Relaxed structures: Ga(010) on HfO2(−111) (baddeleyite structure)

The metal film is strained to fit the substrate, and the learned potential PET-MAD placed it. DFT then relaxed the substrate's upper half and the film's two nearest planes, with the rest of the film rigid.

The interface (48 Ga, 24 Hf and 48 O atoms), relaxed in r2SCAN+rVV10:
120
Lattice="6.7021 0 0 -0.258 13.0265 0 0 0 30.4861" pbc="T T F"
O 1.703 1.589 5.5
O 4.925 8.103 5.5
O 4.651 2.442 5.941
O 1.171 8.955 5.941
O 3.186 5.781 6.031
O 6.408 12.294 6.031
Hf 6.648 1.502 6.378
O 0.093 3.618 6.38
Hf 3.168 8.015 6.378
O 3.315 10.131 6.38
Hf 4.805 4.388 6.647
Hf 1.325 10.902 6.647
O 6.168 5.974 6.684
O 2.688 12.487 6.684
Hf 3.057 1.513 6.936
Hf 1.404 5.097 6.925
Hf 6.279 8.026 6.936
Hf 4.626 11.61 6.925
O 2.854 3.661 7.434
O 6.076 10.174 7.434
O 5.052 0.548 7.64
O 1.572 7.061 7.64
O 1.117 1.445 7.983
O 4.339 7.959 7.983
O 5.04 4.091 8.615
O 1.56 10.605 8.615
O 1.119 4.788 8.985
O 4.341 11.302 8.985
O 3.332 1.727 9.221
O -0.148 8.24 9.221
Hf 3.088 3.913 9.527
Hf 6.31 10.426 9.527
O 3.292 5.942 9.63
O -0.188 12.456 9.63
Hf 4.828 0.315 9.787
Hf 1.348 6.828 9.787
Hf 1.358 0.984 9.957
Hf 4.58 7.497 9.957
O 6.117 1.875 10.111
O 2.631 8.394 10.105
Hf 6.307 3.901 10.237
Hf 2.819 10.415 10.242
O 6.09 6.08 10.536
O 2.616 12.602 10.531
O 1.585 3.007 10.764
O 4.795 9.54 10.759
O 4.379 3.734 11.118
O 0.901 10.29 11.126
O 1.583 6.358 11.772
O 4.771 12.895 11.776
O 1.148 0.685 12.109
O 4.372 7.254 12.109
O 6.565 4.159 12.342
O 3.058 10.704 12.378
Hf 6.329 6.314 12.724
Hf 2.819 12.843 12.705
Hf 1.299 2.728 12.889
O 6.487 8.35 12.899
Hf 4.518 9.242 12.892
O 3.226 1.829 13.008
Hf 4.598 3.417 13.118
Hf 1.117 9.887 13.135
O 5.857 10.778 13.238
O 2.628 4.242 13.27
Hf 2.853 6.321 13.331
Hf 6.01 12.838 13.321
O 6.099 1.927 13.491
O 2.609 8.479 13.508
O 4.788 5.397 13.763
O 1.302 12.006 13.959
O 0.986 6.208 14.291
O 4.178 12.717 14.286
Ga 0.822 3.072 15.825
Ga 4.596 8.919 15.819
Ga 0.461 9.538 16.047
Ga 1.295 12.059 16.029
Ga 4.89 2.538 16.09
Ga 1.239 5.725 16.116
Ga 3.937 12.965 16.158
Ga 3.89 6.458 16.41
Ga 6.611 0.845 17.228
Ga 3.043 10.563 17.23
Ga 2.461 1.503 17.274
Ga 3.056 4.072 17.255
Ga 5.721 4.745 17.318
Ga 6.264 7.374 17.292
Ga 5.626 11.29 17.304
Ga 2.158 8.124 17.415
Ga 3.173 0.874 19.633
Ga 5.944 1.428 19.633
Ga 6.46 4.131 19.633
Ga 2.528 4.684 19.633
Ga 3.045 7.387 19.633
Ga 5.815 7.941 19.633
Ga 6.331 10.644 19.633
Ga 2.399 11.198 19.633
Ga 1.466 2.502 21.058
Ga 4.236 3.056 21.058
Ga 4.752 5.759 21.058
Ga 0.82 6.313 21.058
Ga 1.337 9.016 21.058
Ga 4.107 9.569 21.058
Ga 4.623 12.272 21.058
Ga 0.691 12.826 21.058
Ga 4.817 2.502 23.415
Ga 0.885 3.056 23.415
Ga 1.401 5.759 23.415
Ga 4.171 6.313 23.415
Ga 4.688 9.016 23.415
Ga 0.756 9.569 23.415
Ga 1.272 12.272 23.415
Ga 4.042 12.826 23.415
Ga 6.525 0.874 24.839
Ga 2.593 1.428 24.839
Ga 3.109 4.131 24.839
Ga 5.879 4.684 24.839
Ga 6.395 7.387 24.839
Ga 2.464 7.941 24.839
Ga 2.98 10.644 24.839
Ga 5.75 11.198 24.839

The strained film alone (48 Ga atoms), relaxed in r2SCAN+rVV10:
48
Lattice="6.7021 0 0 -0.258 13.0265 0 0 0 30.4861" pbc="T T F"
Ga 4.594 8.946 15.658
Ga 0.755 3.146 15.834
Ga 0.405 9.663 16.108
Ga 4.929 2.452 16.212
Ga 1.37 5.697 16.176
Ga 3.826 12.981 16.242
Ga 1.307 12.118 16.322
Ga 3.914 6.507 16.472
Ga 6.302 7.372 17.239
Ga 6.592 0.778 17.289
Ga 2.381 1.611 17.314
Ga 3.146 4.075 17.268
Ga 5.756 4.763 17.311
Ga 3.042 10.453 17.266
Ga 2.108 8.096 17.401
Ga 5.487 11.302 17.35
Ga 3.173 0.874 19.633
Ga 5.944 1.428 19.633
Ga 6.46 4.131 19.633
Ga 2.528 4.684 19.633
Ga 3.045 7.387 19.633
Ga 5.815 7.941 19.633
Ga 6.331 10.644 19.633
Ga 2.399 11.198 19.633
Ga 1.466 2.502 21.058
Ga 4.236 3.056 21.058
Ga 4.752 5.759 21.058
Ga 0.82 6.313 21.058
Ga 1.337 9.016 21.058
Ga 4.107 9.569 21.058
Ga 4.623 12.272 21.058
Ga 0.691 12.826 21.058
Ga 4.817 2.502 23.415
Ga 0.885 3.056 23.415
Ga 1.401 5.759 23.415
Ga 4.171 6.313 23.415
Ga 4.688 9.016 23.415
Ga 0.756 9.569 23.415
Ga 1.272 12.272 23.415
Ga 4.042 12.826 23.415
Ga 6.525 0.874 24.839
Ga 2.593 1.428 24.839
Ga 3.109 4.131 24.839
Ga 5.879 4.684 24.839
Ga 6.395 7.387 24.839
Ga 2.464 7.941 24.839
Ga 2.98 10.644 24.839
Ga 5.75 11.198 24.839

The substrate's slab alone (24 Hf and 48 O atoms), relaxed in r2SCAN+rVV10:
72
Lattice="6.7021 0 0 -0.258 13.0265 0 0 0 30.4861" pbc="T T F"
O 1.703 1.589 5.5
O 4.925 8.103 5.5
O 4.651 2.442 5.941
O 1.171 8.955 5.941
O 3.186 5.781 6.031
O 6.408 12.294 6.031
Hf 6.648 1.502 6.378
O 0.093 3.618 6.38
Hf 3.168 8.015 6.378
O 3.315 10.131 6.38
Hf 4.805 4.388 6.647
Hf 1.325 10.902 6.647
O 6.168 5.974 6.684
O 2.688 12.487 6.684
Hf 3.057 1.513 6.936
Hf 1.404 5.097 6.925
Hf 6.279 8.026 6.936
Hf 4.626 11.61 6.925
O 2.854 3.661 7.434
O 6.076 10.174 7.434
O 5.052 0.548 7.64
O 1.572 7.061 7.64
O 1.117 1.445 7.983
O 4.339 7.959 7.983
O 5.04 4.091 8.615
O 1.56 10.605 8.615
O 1.119 4.788 8.985
O 4.341 11.302 8.985
O 3.332 1.727 9.221
O -0.148 8.24 9.221
Hf 3.088 3.913 9.527
Hf 6.31 10.426 9.527
O 3.292 5.942 9.63
O -0.188 12.456 9.63
Hf 4.828 0.315 9.787
Hf 1.348 6.828 9.787
Hf 1.358 0.984 9.957
Hf 4.58 7.497 9.957
O 6.114 1.894 10.105
O 2.634 8.407 10.105
Hf 6.303 3.931 10.23
Hf 2.823 10.444 10.23
O 6.098 6.084 10.524
O 2.618 12.597 10.524
O 1.585 3.031 10.762
O 4.807 9.545 10.762
O 4.363 3.739 11.138
O 0.882 10.252 11.138
O 1.595 6.378 11.766
O 4.817 12.892 11.766
O 1.143 0.753 12.1
O 4.365 7.266 12.1
O 6.553 4.163 12.324
O 3.073 10.677 12.324
Hf 1.307 2.723 12.814
Hf 6.361 6.307 12.821
Hf 4.529 9.236 12.814
Hf 2.881 12.82 12.821
O 3.243 1.847 13.067
Hf 4.604 3.433 13.105
O 6.465 8.36 13.067
Hf 1.124 9.947 13.105
O 2.615 4.203 13.366
Hf 2.768 6.32 13.368
O 5.837 10.716 13.366
Hf 5.99 12.834 13.368
O 6.228 2.035 13.71
O 2.748 8.548 13.71
O 4.759 5.381 13.813
O 1.279 11.894 13.813
O 1.012 6.234 14.253
O 4.234 12.747 14.253

The strained film alone (48 Ga atoms), relaxed in r2SCAN+rVV10:
48
Lattice="6.7021 0 0 -0.258 13.0265 0 0 0 30.4861" pbc="T T F"
Ga 4.798 0.343 16.68
Ga 5.582 2.824 16.711
Ga 1.382 3.6 16.68
Ga 2.167 6.08 16.711
Ga 4.669 6.856 16.68
Ga 5.453 9.337 16.711
Ga 1.253 10.113 16.68
Ga 2.038 12.594 16.711
Ga 0.587 1.193 17.893
Ga 3.092 1.984 17.868
Ga 3.873 4.449 17.893
Ga 6.378 5.241 17.868
Ga 0.458 7.706 17.893
Ga 2.963 8.497 17.868
Ga 3.744 10.963 17.893
Ga 6.249 11.754 17.868
Ga 3.799 1.342 20.21
Ga 6.569 1.896 20.21
Ga 0.384 4.599 20.21
Ga 3.154 5.152 20.21
Ga 3.67 7.855 20.21
Ga 6.44 8.409 20.21
Ga 0.255 11.112 20.21
Ga 3.025 11.666 20.21
Ga 1.575 0.267 21.635
Ga 2.091 2.97 21.635
Ga 4.862 3.524 21.635
Ga 5.378 6.227 21.635
Ga 1.446 6.781 21.635
Ga 1.962 9.484 21.635
Ga 4.733 10.037 21.635
Ga 5.249 12.74 21.635
Ga 4.926 0.267 23.992
Ga 5.442 2.97 23.992
Ga 1.511 3.524 23.992
Ga 2.027 6.227 23.992
Ga 4.797 6.781 23.992
Ga 5.313 9.484 23.992
Ga 1.382 10.037 23.992
Ga 1.898 12.74 23.992
Ga 0.448 1.342 25.417
Ga 3.218 1.896 25.417
Ga 3.735 4.599 25.417
Ga 6.505 5.152 25.417
Ga 0.319 7.855 25.417
Ga 3.089 8.409 25.417
Ga 3.606 11.112 25.417
Ga 6.376 11.666 25.417
